Relaxed crystal structures

MgNi15Ge4 (P4/mmm), relaxed in r2SCAN:
{"group": "P4/mmm", "cell": {"a": 3.547, "c": 17.74}, "sites": [["Mg", "1a", 0, 0, 0], ["Ni", "1c", 0.5, 0.5, 0], ["Ni", "2e", 0, 0.5, 0.5], ["Ni", "2h", 0.5, 0.5, 0.2038], ["Ni", "2h", 0.5, 0.5, 0.401], ["Ni", "4i", 0, 0.5, 0.1045], ["Ni", "4i", 0, 0.5, 0.3016], ["Ge", "2g", 0, 0, 0.201], ["Ge", "2g", 0, 0, 0.4008]]}

MgMn3Ni4Sb4 (P-43m), relaxed in r2SCAN:
{"group": "P-43m", "cell": {"a": 5.927}, "sites": [["Mg", "1a", 0, 0, 0], ["Mn", "3c", 0, 0.5, 0.5], ["Ni", "4e", 0.2531, 0.2531, 0.2531], ["Sb", "1b", 0.5, 0.5, 0.5], ["Sb", "3d", 0.5, 0, 0]]}

Mg2CoNi3 (R-3m), relaxed in r2SCAN:
{"group": "R-3m", "cell": {"a": 4.869, "c": 11.424}, "sites": [["Mg", "6c", 0, 0, 0.3746], ["Co", "3a", 0, 0, 0], ["Ni", "9d", 0.5, 0, 0.5]]}

Mg2MnNi3 (R-3m), relaxed in r2SCAN:
{"group": "R-3m", "cell": {"a": 4.933, "c": 11.688}, "sites": [["Mg", "6c", 0, 0, 0.377], ["Mn", "3a", 0, 0, 0], ["Ni", "9d", 0.5, 0, 0.5]]}

MgMn3Ni3Rh (R-3m), relaxed in r2SCAN:
{"group": "R-3m", "cell": {"a": 8.4, "c": 5.115}, "sites": [["Mg", "3a", 0, 0, 0], ["Rh", "3b", 0, 0, 0.5], ["Mn", "9e", 0.5, 0, 0], ["Ni", "9d", 0.5, 0, 0.5]]}

Mg3MnNi4 (Im-3m), relaxed in r2SCAN:
{"group": "Im-3m", "cell": {"a": 5.965}, "sites": [["Mn", "2a", 0, 0, 0], ["Mg", "6b", 0, 0.5, 0.5], ["Ni", "8c", 0.25, 0.25, 0.25]]}

Mg2MnNi4Al (I4/mmm), relaxed in r2SCAN:
{"group": "I4/mmm", "cell": {"a": 5.91, "c": 5.813}, "sites": [["Mn", "2a", 0, 0, 0], ["Al", "2b", 0, 0, 0.5], ["Mg", "4c", 0, 0.5, 0], ["Ni", "8f", 0.25, 0.25, 0.25]]}

Mg2MnNi4Sn (I4/mmm), relaxed in r2SCAN:
{"group": "I4/mmm", "cell": {"a": 5.976, "c": 6.121}, "sites": [["Mn", "2a", 0, 0, 0], ["Sn", "2b", 0, 0, 0.5], ["Mg", "4c", 0, 0.5, 0], ["Ni", "8f", 0.25, 0.25, 0.25]]}

MgMnNi4Al2 (I4/mmm), relaxed in r2SCAN:
{"group": "I4/mmm", "cell": {"a": 5.835, "c": 5.756}, "sites": [["Mn", "2a", 0, 0, 0], ["Mg", "2b", 0, 0, 0.5], ["Al", "4c", 0, 0.5, 0], ["Ni", "8f", 0.25, 0.25, 0.25]]}

Mg3MnNi3Rh (R-3m), relaxed in r2SCAN:
{"group": "R-3m", "cell": {"a": 8.476, "c": 5.238}, "sites": [["Mn", "3a", 0, 0, 0], ["Rh", "3b", 0, 0, 0.5], ["Mg", "9e", 0.5, 0, 0], ["Ni", "9d", 0.5, 0, 0.5]]}

MgMn3CoNi3 (P4/nmm), relaxed in r2SCAN:
{"group": "P4/nmm", "origin": 2, "cell": {"a": 4.111, "c": 11.726}, "sites": [["Ni", "2a", 0.75, 0.25, 0], ["Mg", "2c", 0.25, 0.25, 0.1275], ["Mn", "2c", 0.25, 0.25, 0.8719], ["Ni", "4f", 0.75, 0.25, 0.2568], ["Mn", "2c", 0.25, 0.25, 0.3811], ["Mn", "2c", 0.25, 0.25, 0.6197], ["Co", "2b", 0.75, 0.25, 0.5]]}

MgMn3Ni4 (P4/mmm), relaxed in r2SCAN:
{"group": "P4/mmm", "cell": {"a": 4.142, "c": 5.907}, "sites": [["Mg", "1a", 0, 0, 0], ["Mn", "1c", 0.5, 0.5, 0], ["Mn", "1b", 0, 0, 0.5], ["Mn", "1d", 0.5, 0.5, 0.5], ["Ni", "4i", 0, 0.5, 0.2588]]}

MgMn3Ni4 (P4/mmm), relaxed in r2SCAN:
{"group": "P4/mmm", "cell": {"a": 2.908, "c": 12.021}, "sites": [["Mg", "1a", 0, 0, 0], ["Ni", "2h", 0.5, 0.5, 0.1403], ["Mn", "2g", 0, 0, 0.2545], ["Ni", "2h", 0.5, 0.5, 0.3785], ["Mn", "1b", 0, 0, 0.5]]}
